Relaxed structures from a DFT study of these cases:
- a Ga vacancy with added H near the interface of amorphous SiO2 on amorphous InGaZnO4 (model 2)
- a Ga vacancy near the interface of amorphous SiO2 on amorphous InGaZnO4 (model 2)

They can include metastable forms and reference structures, such as a clean host or a free molecule. Learned potentials proposed many of the starting structures, and made any amorphous part.

A periodic cell (Ga19In20O150Si35Zn20, charge -1), relaxed in HSE06:
244
Lattice="11 0 0 0 11 0 0 0 26.7144" pbc="T T T"
O 6.958 1.415 0.14
In 8.37 5.688 0.071
In 10.998 9.034 0.051
O 3.529 9.053 0.103
Zn 9.02 1.134 0.206
Zn 10.712 3.497 0.61
O 7.206 3.917 0.59
O 6.746 6.877 0.738
Zn 5.887 0.11 0.949
O 6.817 9.441 0.922
O 9.762 10.541 0.988
Ga 2.554 10.518 1.089
Zn 2.688 7.551 1.196
O 9.786 7.844 1.319
O 9.494 2.384 1.737
Zn 2.355 2.557 1.719
O 3.999 6.257 1.691
O 1.48 9.159 1.783
O 4.243 10.997 1.807
O 0.999 4.045 2.01
O 1.662 0.844 2.148
O 9.082 5.316 2.053
Zn 10.73 6.539 2.331
In 8.521 9.211 2.273
Zn 10.576 0.738 2.414
In 7.898 3.397 2.622
In 5.763 6.641 2.588
O 3.541 3.34 2.948
O 1.529 6.822 2.904
In 2.88 5.256 3.181
O 6.59 1.988 3.411
O 7.488 7.63 3.452
Ga 4.552 10.275 3.5
O 8.888 10.819 3.52
Ga 1.652 8.571 3.609
O 6.772 5.067 3.652
In 0.091 3.606 3.813
Ga 8.514 5.964 3.799
O 3.539 8.767 3.764
O 6.329 10.157 3.863
Zn 4.791 2.392 4.045
O 0.141 1.623 4.185
Zn 1.915 0.818 4.291
O 9.159 4.032 4.353
O 4.46 6.276 4.391
O 10.102 6.701 4.36
Ga 7.345 0.64 4.459
O 0.877 9.985 4.544
O 3.874 0.615 4.559
O 1.547 4.655 5.044
Zn 10.043 0.106 5.114
Zn 6.889 8.638 5.17
Ga 5.721 5.173 5.351
Ga 3.712 7.693 5.47
O 1.786 7.77 5.529
O 4.548 3.675 5.584
O 8.604 1.365 5.655
Ga 2.756 3.638 6.122
In 0.225 6.319 6.096
O 5.004 8.969 6.097
O 8.331 9.56 6.089
O 2.278 1.853 6.183
O 6.619 6.76 6.155
O 6.181 0.941 6.33
In 9.023 3.272 6.409
O 7.032 4.248 6.397
Ga 1.041 9.473 6.372
In 4.367 0.001 6.595
O 9.522 5.31 6.938
O 10.96 10.984 6.867
O 3.972 6.542 6.973
Zn 6.177 2.707 7.237
O 2.596 10.019 7.157
Zn 7.926 0.43 7.346
Ga 0.865 1.496 7.332
Ga 7.77 5.836 7.293
O 10.862 3.004 7.408
O 10.886 8.359 7.431
Zn 5.456 7.697 7.59
Ga 9.065 8.864 7.586
O 2.703 4.098 7.884
O 0.998 6.082 8.117
O 8.067 2.317 8.16
Ga 2.893 5.978 8.335
O 8.331 7.368 8.326
O 4.303 0.606 8.68
Zn 0.197 4.392 8.744
O 8.418 10.135 8.781
O 5.366 3.128 8.927
O 1.677 1.305 9.04
Zn 3.305 2.623 8.985
O 7.191 5.322 9.032
Ga 0.674 7.8 9.174
O 2.556 7.835 9.207
In 2.699 10.299 9.19
O 5.4 8.282 9.354
Ga 8.684 2.765 9.831
Ga 5.675 4.732 9.796
O 4.038 5.638 9.802
Ga 8.77 6.224 9.828
O 0.653 9.715 10.004
O 9.502 4.467 10.081
Zn 9.817 10.572 10.08
O 10.012 1.52 10.212
O 10.373 7.182 10.28
In 5.423 1.5 10.356
Ga 0.758 2.023 10.504
O 1.048 3.83 10.478
In 6.998 8.944 10.506
Ga 4.021 7.868 10.592
O 3.73 2.587 10.935
O 7.4 2.316 11.096
O 3.335 9.668 11.101
O 6.242 10.805 11.075
O 7.91 7.064 11.231
O 8.762 9.698 11.547
In 3.411 4.541 11.657
O 5.674 4.76 11.69
Zn 10.852 4.757 11.78
O 3.061 6.756 11.801
In 1.481 10.099 11.943
O 5.451 8.107 12.011
O 1.143 1.181 12.087
In 7.627 0.426 12.441
In 9.703 7.88 12.37
Zn 6.829 3.451 12.668
In 6.67 6.457 12.817
O 10.807 6.245 12.918
O 2.714 7.518 12.969
O 1.991 4.328 13.062
O 0.208 9.133 13.31
O 6.212 1.811 13.418
In 4.227 9.088 13.444
O 10.211 3.487 13.507
O 7.974 4.778 13.497
In 1.058 2.553 13.643
O 9.042 0.635 13.812
Zn 1.441 6.056 13.935
O 8.181 7.631 13.888
O 2.429 10.211 13.88
O 5.58 10.474 14.126
O 5.396 6.269 14.36
Si 9.099 4.142 14.505
Si 1.054 9.718 14.608
Si 5.581 0.987 14.68
O 4.112 1.542 15.056
O 0.165 10.942 15.159
Si 9.533 10.978 15.175
O 8.233 3.078 15.379
Si 8.094 8.148 15.418
O 1.726 2.606 15.477
O 3.958 8.13 15.516
O 8.88 9.539 15.46
O 9.795 5.059 15.682
O 2.067 6.218 15.702
Si 5.298 7.149 15.669
O 6.525 8.192 15.839
O 1.377 8.737 15.818
O 6.546 1.184 15.985
Si 3.208 2.483 16.017
O 4.012 3.884 16.203
Si 2.5 7.632 16.214
Si 7.926 1.903 16.437
O 9.157 0.874 16.455
O 8.784 7.237 16.548
O 5.103 6.223 16.964
Si 9.389 5.845 17.052
Si 4.632 4.744 17.403
O 3.038 1.818 17.479
O 2.808 7.789 17.779
O 8.302 5.031 17.924
O 7.895 2.43 17.963
O 5.903 3.99 18.012
O 10.571 6.197 18.11
O 0.72 0.716 18.383
Si 7.405 3.846 18.537
O 3.596 4.89 18.63
Si 1.996 1.718 18.675
O 1.38 3.127 19.185
O 9.917 9.727 19.276
Si 2.663 7.942 19.357
Si 10.866 0.029 19.573
Si 10.893 6.536 19.664
O 1.157 7.53 19.756
O 3.095 9.431 19.78
O 2.918 1.089 19.854
O 7.451 3.855 20.157
Si 3.796 5.383 20.154
O 3.637 6.979 20.194
O 9.893 1.097 20.327
O 0.171 5.123 20.43
O 9.726 7.389 20.432
Si 1.262 3.927 20.585
Si 9.312 8.944 20.6
Si 2.585 10.709 20.605
O 5.251 5.118 20.731
O 0.985 10.593 20.679
O 7.715 9.006 20.948
O 2.669 4.609 21.011
Si 6.524 4.4 21.365
O 0.939 2.82 21.727
Si 9.384 0.556 21.769
O 9.822 9.948 21.831
O 7.766 0.5 21.867
O 3.215 10.814 22.064
Si 7.235 9.979 22.184
O 5.958 3.177 22.265
O 7.313 5.467 22.262
O 5.635 9.885 22.253
O 10.018 1.486 22.921
Si 4.46 10.654 23.043
Si 0.44 2.241 23.137
O 9.604 4.983 23.392
O 8.815 7.393 23.365
Si 8.248 5.875 23.509
O 5.062 1.057 23.56
Si 5.4 2.622 23.649
O 7.816 9.699 23.683
O 1.359 1.207 24.003
O 4.009 3.331 24.161
O 0.453 3.464 24.177
O 0.94 5.981 24.267
O 3.917 9.857 24.323
Si 8.864 8.66 24.369
Si 10.77 4.875 24.474
O 6.525 2.896 24.791
O 3.234 7.322 24.782
O 10.296 9.174 24.834
O 7.549 5.642 24.916
Si 4.019 8.63 25.348
Si 2.067 6.354 25.364
O 5.596 8.292 25.471
Si 1.204 1.268 25.627
Si 3.478 3.5 25.676
O 8.172 8.188 25.784
O 2.781 4.942 25.868
O 10.223 4.882 26.021
O 10.792 1.827 26.177
O 2.381 2.361 26.207
O 1.544 10.818 26.248
Si 6.361 2.886 26.401
O 1.324 7.131 26.565
Si 6.763 8.222 26.552
O 4.75 3.142 26.657

A periodic cell (Ga19In20O150Si35Zn20, charge -1), relaxed in HSE06:
244
Lattice="11 0 0 0 11 0 0 0 26.7144" pbc="T T T"
O 3.477 9.145 0.029
In 8.356 5.776 0.109
In 10.994 9.079 0.087
Zn 9.009 1.187 0.222
O 6.955 1.469 0.17
O 7.198 3.976 0.582
Zn 10.699 3.551 0.667
O 6.666 6.936 0.717
O 6.814 9.501 0.913
Zn 5.889 0.172 0.996
O 9.743 10.588 0.997
Ga 2.53 10.586 1.095
Zn 2.693 7.642 1.219
O 9.758 7.881 1.335
O 3.968 6.329 1.733
O 4.22 0.035 1.794
O 9.477 2.428 1.756
Zn 2.318 2.623 1.804
O 1.477 9.216 1.807
O 0.959 4.109 2.09
O 9.047 5.374 2.087
O 1.626 0.899 2.158
In 8.502 9.283 2.281
Zn 10.713 6.591 2.366
Zn 10.539 0.795 2.457
In 7.895 3.466 2.62
In 5.741 6.694 2.607
O 1.499 6.89 2.947
O 3.539 3.417 2.986
In 2.856 5.328 3.235
O 6.589 2.057 3.379
O 7.473 7.679 3.448
Ga 4.552 10.313 3.488
Ga 1.641 8.64 3.65
O 8.928 10.862 3.558
O 6.754 5.118 3.673
O 3.538 8.804 3.731
Ga 8.491 6.015 3.845
O 6.354 10.244 3.754
In 0.08 3.683 3.925
Zn 4.802 2.449 4.071
O 0.142 1.691 4.216
Zn 1.904 0.877 4.29
Ga 7.339 0.722 4.445
O 9.122 4.093 4.404
O 4.455 6.324 4.447
O 10.082 6.739 4.409
O 3.852 0.665 4.506
O 0.921 10.064 4.62
O 1.564 4.718 5.103
Zn 6.866 8.727 5.102
Zn 10.087 0.191 5.184
Ga 5.74 5.201 5.362
O 1.791 7.848 5.548
Ga 3.718 7.788 5.474
O 4.562 3.725 5.618
O 8.601 1.383 5.673
O 5.038 9.072 5.984
In 0.236 6.408 6.126
O 6.675 6.784 6.144
O 8.27 9.612 6.096
O 6.118 1.083 6.197
O 2.364 1.887 6.211
Ga 2.784 3.688 6.184
In 8.95 3.284 6.45
In 4.302 0.137 6.549
O 6.983 4.271 6.49
Ga 1.107 9.558 6.476
O 0.056 0.07 6.932
O 9.507 5.362 7.054
O 3.957 6.79 7.061
Zn 7.74 0.45 7.298
O 10.873 3.078 7.295
O 2.704 9.94 7.305
Ga 0.96 1.595 7.41
Zn 6.008 2.769 7.405
Ga 7.715 5.84 7.38
O 10.847 8.403 7.417
Zn 5.587 7.782 7.494
Ga 9.033 8.879 7.546
O 2.817 4.281 7.891
O 7.875 2.311 8.142
O 1.048 6.212 8.124
Ga 2.952 6.086 8.389
O 8.286 7.436 8.419
O 4.763 0.352 8.599
Zn 10.954 4.536 8.627
O 8.354 10.166 8.743
O 1.786 1.656 9.058
O 6.997 5.422 9.091
O 5.173 3.077 9.192
Ga 0.602 7.839 9.205
O 5.433 8.566 9.164
In 3.633 9.665 9.176
Zn 2.958 3.259 9.517
O 2.536 7.786 9.61
Ga 8.516 2.704 9.808
O 9.934 1.541 9.933
O 9.32 4.384 9.93
O 4.054 5.735 9.902
Ga 8.665 6.143 9.88
Ga 5.582 4.691 10.035
O 0.452 9.551 10.017
Zn 9.843 10.626 9.97
In 7.132 9.007 10.188
O 1.002 3.966 10.336
O 10.427 6.882 10.278
In 5.138 1.276 10.444
Ga 0.585 2.162 10.36
O 3.484 10.671 11.031
O 7.388 2.069 11.15
Ga 3.501 7.065 11.198
O 7.894 7.2 11.211
O 3.822 2.812 11.296
O 6.103 10.553 11.327
Zn 0.431 5.38 11.486
O 8.755 9.774 11.465
In 1.518 10.194 11.707
O 0.882 1.166 11.821
O 6.067 4.709 11.825
O 5.141 7.715 11.92
O 2.508 5.855 12.214
In 9.609 8.006 12.349
O 2.667 8.507 12.391
In 7.659 0.344 12.482
O 3.295 2.982 12.611
In 4.509 9.606 12.604
Zn 7.094 3.323 12.767
In 6.625 6.452 12.753
O 10.833 6.465 12.908
O 0.127 9.329 13.207
Zn 1.49 7.228 13.417
O 6.271 1.712 13.511
In 1.43 2.046 13.582
O 8.357 4.279 13.812
In 3.429 4.894 13.766
O 1.94 0.016 13.949
O 10.602 2.858 13.94
O 8.165 7.348 13.888
O 5.466 10.37 14.193
O 8.49 10.86 14.23
O 5.203 6.042 14.346
Si 0.847 9.987 14.529
Si 5.581 0.88 14.726
Si 9.459 3.598 14.786
O 2.421 3.406 14.89
O 4.09 1.419 15.095
O 2.314 6.347 15.061
O 1.489 8.765 15.366
Si 8.131 7.599 15.499
O 4.047 8.199 15.519
O 10.815 10.756 15.477
Si 5.202 7.078 15.631
Si 9.228 10.424 15.557
O 8.607 2.573 15.76
O 6.567 7.885 15.787
O 9.097 8.829 15.827
Si 3.408 2.612 15.902
O 10.187 4.604 15.898
Si 2.554 7.693 15.923
O 6.392 1.114 16.107
O 4.549 3.68 16.304
O 8.513 6.413 16.514
Si 7.832 1.537 16.701
O 8.691 0.185 16.874
O 4.87 6.203 16.939
O 2.508 2.07 17.095
Si 9.606 5.414 17.162
Si 4.962 4.7 17.478
O 2.436 7.653 17.522
O 6.45 4.451 17.952
O 10.636 6.278 18.092
O 7.624 2.139 18.194
O 0.535 0.818 18.284
O 8.972 4.415 18.268
Si 1.833 1.789 18.508
Si 7.63 3.661 18.704
O 3.934 4.495 18.695
Si 2.615 7.879 19.102
O 1.353 3.159 19.205
O 9.889 9.746 19.274
O 2.935 1.021 19.424
Si 10.822 0.06 19.522
O 3.101 9.372 19.476
Si 10.914 6.56 19.672
O 3.705 6.887 19.736
O 1.207 7.516 19.787
Si 3.885 5.333 20.083
O 9.917 1.131 20.347
O 7.406 3.737 20.297
Si 2.649 10.686 20.302
O 0.161 5.146 20.449
O 9.759 7.419 20.443
O 1.054 10.61 20.49
Si 1.269 3.972 20.599
Si 9.344 8.972 20.624
O 5.283 5.245 20.831
O 2.679 4.697 20.935
O 7.758 9.03 20.993
Si 6.498 4.407 21.45
O 3.337 10.839 21.74
Si 9.43 0.584 21.795
O 1.012 2.871 21.76
O 9.9 9.986 21.828
O 7.813 0.527 21.897
Si 7.269 10.012 22.215
O 5.833 3.214 22.309
O 7.34 5.448 22.314
O 5.675 9.91 22.254
O 10.069 1.532 22.926
Si 4.413 10.66 22.917
Si 0.484 2.293 23.167
O 9.624 5.009 23.433
O 8.809 7.411 23.386
O 4.931 1.066 23.518
Si 8.264 5.887 23.553
Si 5.301 2.62 23.686
O 7.856 9.738 23.705
O 1.389 1.256 24.037
O 3.784 9.81 24.128
O 3.932 3.343 24.22
O 0.484 3.514 24.205
O 0.944 6.024 24.31
Si 8.868 8.671 24.399
Si 10.782 4.915 24.526
O 6.452 2.873 24.803
O 3.254 7.322 24.804
O 10.301 9.169 24.865
O 7.553 5.655 24.95
Si 3.978 8.699 25.285
Si 2.069 6.394 25.41
O 5.576 8.45 25.435
Si 1.18 1.324 25.662
Si 3.445 3.536 25.746
O 8.142 8.201 25.794
O 2.759 4.98 25.937
O 10.223 4.93 26.065
O 10.761 1.893 26.179
O 2.349 2.402 26.275
O 1.494 10.867 26.271
Si 6.343 2.929 26.422
Si 6.719 8.291 26.542
O 1.328 7.191 26.598
O 4.735 3.188 26.7

A periodic cell (Ga19In20O150Si35Zn20, charge -2, net moment 1 μB), relaxed in HSE06:
244
Lattice="11 0 0 0 11 0 0 0 26.7144" pbc="T T T"
O 6.95 1.431 0.109
In 8.34 5.727 0.099
In 10.978 9.031 0.093
O 3.488 9.081 0.078
Zn 9.015 1.144 0.21
O 7.208 3.93 0.57
Zn 10.686 3.518 0.67
O 6.686 6.902 0.732
O 6.807 9.473 0.914
Zn 5.892 0.158 0.99
O 9.733 10.545 0.996
Ga 2.522 10.54 1.093
Zn 2.678 7.579 1.231
O 9.744 7.843 1.347
O 9.464 2.376 1.745
O 3.96 6.263 1.718
O 4.218 0.007 1.781
Zn 2.318 2.571 1.783
O 1.456 9.172 1.798
O 0.953 4.046 2.093
O 9.038 5.32 2.086
O 1.615 0.855 2.151
In 8.483 9.239 2.297
Zn 10.684 6.539 2.382
Zn 10.523 0.746 2.464
In 7.886 3.403 2.629
In 5.726 6.633 2.607
O 3.566 3.376 2.922
O 1.487 6.826 2.925
In 2.848 5.263 3.238
O 6.574 1.991 3.379
O 7.461 7.618 3.448
Ga 4.539 10.254 3.465
Ga 1.628 8.572 3.644
O 8.906 10.819 3.564
O 6.739 5.046 3.657
O 3.521 8.749 3.715
O 6.338 10.188 3.752
In 0.078 3.621 3.931
Ga 8.471 5.943 3.852
Zn 4.775 2.401 4.053
O 0.129 1.627 4.224
Zn 1.879 0.806 4.303
O 9.116 4.011 4.402
O 4.441 6.26 4.42
O 10.066 6.656 4.418
O 3.83 0.615 4.478
Ga 7.308 0.67 4.487
O 0.89 9.987 4.602
O 1.559 4.635 5.122
Zn 6.852 8.666 5.097
Zn 10.063 0.107 5.195
Ga 5.709 5.117 5.354
Ga 3.696 7.702 5.481
O 1.772 7.755 5.529
O 4.51 3.67 5.598
O 8.6 1.308 5.71
O 5.03 8.972 5.968
O 6.667 6.672 6.102
O 8.254 9.539 6.1
O 6.132 0.998 6.18
In 0.199 6.309 6.152
O 2.365 1.825 6.252
Ga 2.767 3.635 6.265
O 6.977 4.155 6.442
In 4.281 0.066 6.502
In 8.989 3.188 6.484
Ga 1.078 9.459 6.459
O 0.044 10.979 6.924
O 9.486 5.226 7.048
O 3.963 6.635 7.024
O 2.689 9.869 7.214
Ga 7.71 5.723 7.332
Zn 7.742 0.353 7.351
Zn 6.066 2.669 7.387
O 10.896 2.962 7.378
O 10.803 8.307 7.382
Ga 0.974 1.466 7.456
Zn 5.596 7.668 7.46
Ga 8.979 8.787 7.57
O 2.799 4.23 7.989
O 0.966 6.049 8.115
O 7.938 2.233 8.206
Ga 2.92 6.094 8.432
O 8.239 7.3 8.352
O 4.753 0.194 8.503
Zn 0.105 4.37 8.729
O 8.293 10.038 8.778
O 1.812 1.482 9.099
O 5.221 3.008 9.102
O 7.091 5.227 9.064
O 5.418 8.4 9.139
In 3.62 9.489 9.099
Ga 0.561 7.764 9.161
O 2.428 7.751 9.318
Zn 2.929 3.169 9.584
Ga 8.69 6.064 9.83
Ga 8.578 2.591 9.884
Ga 5.59 4.622 9.936
O 4.106 5.772 9.939
O 9.96 1.388 10.012
O 0.383 9.475 10.025
Zn 9.734 10.473 10.042
O 9.384 4.298 10.159
O 10.336 6.926 10.241
In 4.927 1.158 10.312
In 6.989 8.797 10.361
Ga 0.654 1.894 10.461
O 0.971 3.721 10.469
O 3.455 10.553 10.911
O 3.74 2.569 11.245
O 7.935 7.007 11.219
O 6.054 10.567 11.177
O 7.488 2.049 11.3
Ga 3.838 6.875 11.495
O 8.684 9.592 11.533
In 1.575 9.959 11.64
Zn 10.795 4.663 11.723
O 5.928 4.662 11.782
O 0.848 0.972 12.005
O 5.441 7.847 11.998
O 2.832 8.265 12.171
In 9.818 7.815 12.255
In 7.568 0.193 12.406
O 3.131 5.553 12.564
Zn 7.192 3.35 12.683
In 4.404 9.66 12.684
In 4.15 3.814 12.85
O 10.964 6.172 12.817
In 6.842 6.371 12.866
O 0.291 9.085 13.213
O 8.287 4.733 13.464
O 10.512 3.442 13.588
O 5.705 2.581 13.728
Zn 1.663 6.213 13.655
O 2.433 10.504 13.675
O 8.869 0.668 13.841
In 0.924 1.911 13.797
O 5.719 10.939 13.8
O 8.359 7.551 13.858
O 2.708 3.002 14.132
O 5.572 6.092 14.403
Si 1.159 9.816 14.386
Si 9.371 4.136 14.534
Si 5.513 1.286 14.721
O 0.159 0.059 14.892
Si 9.511 10.963 15.114
O 4.079 1.36 15.422
O 8.488 3.08 15.398
O 4.037 8.13 15.36
Si 8.184 8.101 15.364
O 9.016 9.476 15.402
O 2.016 6.416 15.473
Si 5.341 7.163 15.56
O 9.963 5.103 15.717
O 6.593 8.214 15.664
O 1.53 8.987 15.693
O 1.385 2.595 15.768
Si 3.089 2.627 15.83
O 6.655 1.3 15.88
Si 2.568 7.776 16.036
O 3.974 4 16.097
Si 8.042 1.921 16.415
O 9.203 0.802 16.451
O 8.78 7.214 16.562
O 5.124 6.301 16.919
Si 9.469 5.859 17.069
Si 4.669 4.798 17.306
O 2.914 2.139 17.428
O 2.774 7.84 17.636
O 5.975 4.022 17.839
O 7.953 2.427 17.945
O 8.405 5.006 17.935
O 10.617 6.268 18.139
O 0.683 0.88 18.356
Si 7.429 3.852 18.483
Si 1.96 1.894 18.649
O 3.682 4.898 18.584
Si 2.697 8.035 19.21
O 1.318 3.253 19.255
O 9.908 9.859 19.258
Si 10.869 0.155 19.548
O 3.117 9.538 19.613
Si 10.944 6.649 19.679
O 1.215 7.634 19.712
O 2.922 1.198 19.767
O 3.703 7.08 20.024
O 7.384 3.85 20.105
Si 3.845 5.482 20.075
O 9.915 1.208 20.35
O 9.782 7.518 20.431
O 0.198 5.269 20.509
Si 2.618 10.792 20.486
Si 1.285 4.067 20.64
Si 9.349 9.063 20.593
O 1.018 10.674 20.601
O 5.284 5.239 20.712
O 2.711 4.759 20.971
O 7.756 9.104 20.953
Si 6.507 4.429 21.337
Si 9.417 0.651 21.789
O 1.004 2.969 21.803
O 9.872 10.051 21.828
O 7.8 0.578 21.912
O 3.264 10.837 21.945
O 5.883 3.231 22.236
O 7.355 5.437 22.249
Si 7.272 10.049 22.207
O 5.674 9.935 22.267
O 10.054 1.587 22.931
Si 4.449 10.684 23
Si 0.479 2.329 23.178
O 9.612 4.994 23.434
O 8.788 7.4 23.366
O 5.01 1.099 23.529
Si 8.246 5.872 23.52
Si 5.356 2.663 23.632
O 7.861 9.737 23.693
O 1.377 1.261 24.021
O 3.974 3.367 24.169
O 0.477 3.514 24.258
O 0.922 6.027 24.299
O 3.873 9.868 24.257
Si 8.86 8.655 24.386
Si 10.765 4.916 24.534
O 6.499 2.917 24.761
O 3.226 7.344 24.775
O 7.537 5.647 24.921
O 10.298 9.137 24.861
Si 3.991 8.672 25.327
Si 2.064 6.388 25.385
O 5.576 8.361 25.456
Si 1.196 1.306 25.649
Si 3.464 3.529 25.696
O 8.142 8.187 25.787
O 2.775 4.975 25.885
O 10.209 4.922 26.075
O 10.778 1.859 26.19
O 2.371 2.394 26.235
O 1.525 10.848 26.249
Si 6.359 2.907 26.378
O 4.753 3.17 26.647
O 1.323 7.16 26.587
Si 6.729 8.254 26.553

A periodic cell (Ga19In20O150Si35Zn20, charge -2, net moment 1 μB), relaxed in HSE06:
244
Lattice="11 0 0 0 11 0 0 0 26.7144" pbc="T T T"
O 6.956 1.437 0.089
In 8.358 5.73 0.092
In 10.986 9.037 0.082
O 3.511 9.056 0.112
Zn 9.021 1.146 0.191
O 7.217 3.933 0.551
Zn 10.702 3.516 0.654
O 6.712 6.902 0.736
O 6.814 9.476 0.902
Zn 5.907 0.165 0.979
O 9.739 10.546 0.974
Ga 2.535 10.537 1.084
Zn 2.682 7.565 1.235
O 9.757 7.841 1.333
O 9.476 2.375 1.722
O 3.977 6.249 1.703
O 4.231 0.019 1.763
Zn 2.331 2.569 1.768
O 1.456 9.179 1.79
O 1.625 0.855 2.13
O 0.968 4.049 2.075
O 9.06 5.319 2.068
In 8.497 9.237 2.282
Zn 10.535 0.745 2.445
Zn 10.71 6.54 2.358
In 7.905 3.409 2.606
In 5.741 6.633 2.596
O 3.578 3.368 2.91
O 1.511 6.829 2.912
In 2.87 5.258 3.225
O 6.596 1.988 3.34
O 7.482 7.62 3.434
Ga 4.563 10.255 3.441
O 8.931 10.815 3.543
O 6.764 5.052 3.644
Ga 1.647 8.58 3.629
O 3.543 8.749 3.684
O 6.362 10.187 3.724
Ga 8.494 5.949 3.829
In 0.105 3.62 3.92
Zn 4.804 2.401 4.027
O 0.151 1.626 4.204
Zn 1.902 0.807 4.275
O 3.851 0.617 4.448
O 9.14 4.015 4.373
O 4.472 6.267 4.399
O 10.091 6.665 4.389
Ga 7.33 0.67 4.454
O 0.915 9.994 4.591
O 1.598 4.638 5.088
Zn 6.878 8.67 5.083
Zn 10.086 0.107 5.178
Ga 5.737 5.136 5.345
Ga 3.728 7.713 5.451
O 1.806 7.769 5.509
O 4.551 3.672 5.571
O 8.616 1.305 5.675
O 5.051 8.987 5.943
O 6.15 1.011 6.135
In 0.23 6.332 6.114
O 6.705 6.699 6.1
O 8.282 9.541 6.082
O 2.407 1.821 6.235
Ga 2.804 3.633 6.229
In 8.996 3.189 6.436
O 7.01 4.182 6.423
Ga 1.111 9.471 6.448
In 4.296 0.087 6.476
O 0.064 10.98 6.909
O 9.524 5.229 7.006
O 4.007 6.636 6.984
O 2.714 9.899 7.206
Zn 7.75 0.358 7.324
Zn 6.083 2.682 7.334
O 10.924 2.954 7.271
Ga 7.755 5.747 7.317
Ga 1.002 1.466 7.43
Zn 5.609 7.691 7.447
O 10.838 8.317 7.368
Ga 9.021 8.814 7.556
O 2.845 4.245 7.94
O 0.998 6.057 8.066
O 7.957 2.236 8.162
Ga 2.951 6.106 8.386
O 8.343 7.306 8.361
O 4.808 0.208 8.466
Zn 0.085 4.374 8.586
O 8.319 10.057 8.755
O 7.097 5.29 9.037
O 1.816 1.508 9.081
O 5.26 3.036 9.051
Ga 0.6 7.768 9.142
O 5.449 8.421 9.129
In 3.648 9.525 9.097
O 2.461 7.773 9.243
Zn 2.949 3.191 9.541
Ga 8.607 2.604 9.834
Ga 8.723 6.063 9.816
Ga 5.606 4.65 9.893
O 4.128 5.801 9.9
O 9.989 1.407 9.982
O 9.423 4.306 10.018
O 0.388 9.459 10.013
Zn 9.758 10.486 10.023
In 4.97 1.206 10.26
O 1.029 3.779 10.331
O 10.468 6.813 10.277
Ga 0.668 1.958 10.45
In 7.021 8.786 10.366
O 3.458 10.677 10.854
O 6.067 10.587 11.141
O 3.799 2.627 11.201
O 8.035 7.001 11.236
O 7.513 2.067 11.255
Zn 0.051 5.018 11.385
Ga 3.887 6.937 11.449
O 8.704 9.591 11.507
In 1.587 10.04 11.611
O 5.978 4.693 11.729
O 0.859 1.038 11.994
O 5.521 7.874 11.964
O 2.925 8.393 12.002
In 7.604 0.206 12.346
In 9.866 7.776 12.322
O 3.206 5.659 12.545
Zn 7.232 3.377 12.627
In 4.444 9.729 12.592
In 4.19 3.885 12.793
O 0.015 6.101 12.877
In 6.87 6.384 12.866
O 0.268 9.132 13.138
O 8.223 4.757 13.518
O 2.232 3.606 13.635
O 5.709 2.642 13.689
O 2.393 10.512 13.67
O 5.701 10.993 13.747
In 0.852 1.955 13.817
O 10.295 3.252 13.783
Zn 1.67 5.709 13.826
O 8.777 0.631 13.884
O 8.374 7.576 13.887
O 5.551 6.086 14.369
Si 1.117 9.809 14.356
Si 9.249 4.109 14.618
Si 5.507 1.335 14.655
O 0.106 0.031 14.911
O 4.012 1.457 15.244
Si 9.461 10.961 15.15
O 3.972 8.099 15.312
Si 8.138 8.106 15.393
O 8.258 3.187 15.535
Si 5.294 7.166 15.511
O 8.976 9.477 15.502
O 1.661 2.622 15.573
O 2.034 6.293 15.572
O 6.533 8.233 15.615
O 1.449 8.882 15.607
O 9.909 5.103 15.752
O 6.547 1.296 15.903
Si 2.52 7.719 16.008
Si 3.161 2.532 16.102
O 4.002 3.927 16.166
O 9.142 0.86 16.449
Si 7.931 1.929 16.462
O 8.648 7.173 16.601
O 5.092 6.314 16.883
Si 9.421 5.856 17.099
Si 4.676 4.828 17.329
O 3.03 1.973 17.604
O 2.741 7.894 17.607
O 5.98 4.087 17.891
O 7.841 2.366 18.018
O 8.451 4.949 18.017
O 10.582 6.33 18.129
O 0.697 0.854 18.417
Si 7.421 3.833 18.536
O 3.666 4.919 18.587
Si 1.963 1.849 18.77
O 1.346 3.26 19.25
Si 2.674 8.057 19.182
O 9.863 9.853 19.275
Si 10.845 0.123 19.583
O 3.09 9.561 19.601
Si 10.925 6.671 19.671
O 1.201 7.648 19.705
O 2.856 1.2 19.961
O 3.689 7.109 19.997
Si 3.832 5.513 20.077
O 7.371 3.844 20.154
O 9.91 1.201 20.371
O 0.184 5.276 20.477
O 9.768 7.52 20.455
Si 1.277 4.088 20.635
Si 9.314 9.058 20.616
O 0.97 10.598 20.64
Si 2.569 10.735 20.566
O 5.272 5.277 20.711
O 2.696 4.79 20.974
O 7.722 9.101 20.975
Si 6.483 4.459 21.354
Si 9.395 0.655 21.81
O 0.979 2.986 21.79
O 7.778 0.586 21.929
O 9.833 10.05 21.85
O 3.199 10.694 22.026
O 5.841 3.266 22.239
Si 7.253 10.055 22.229
O 7.336 5.467 22.26
O 5.657 9.939 22.295
O 10.046 1.594 22.942
Si 4.43 10.672 23.038
Si 0.472 2.34 23.173
O 9.613 5.013 23.423
O 8.788 7.418 23.363
O 4.953 1.125 23.485
Si 8.246 5.891 23.52
Si 5.323 2.679 23.626
O 7.846 9.748 23.714
O 1.384 1.276 24.006
O 3.953 3.392 24.171
O 0.479 3.528 24.247
O 0.926 6.041 24.288
O 3.914 9.905 24.346
Si 8.864 8.67 24.387
Si 10.768 4.93 24.522
O 6.479 2.912 24.745
O 3.223 7.36 24.773
O 7.544 5.655 24.921
O 10.304 9.156 24.85
Si 2.062 6.401 25.381
Si 4.008 8.662 25.357
O 5.586 8.32 25.46
Si 1.209 1.306 25.637
Si 3.459 3.546 25.702
O 8.158 8.188 25.788
O 2.767 4.99 25.891
O 10.221 4.928 26.064
O 10.788 1.855 26.172
O 2.372 2.403 26.231
O 1.551 10.848 26.23
Si 6.358 2.912 26.365
O 4.754 3.184 26.642
O 1.321 7.171 26.582
Si 6.745 8.248 26.553
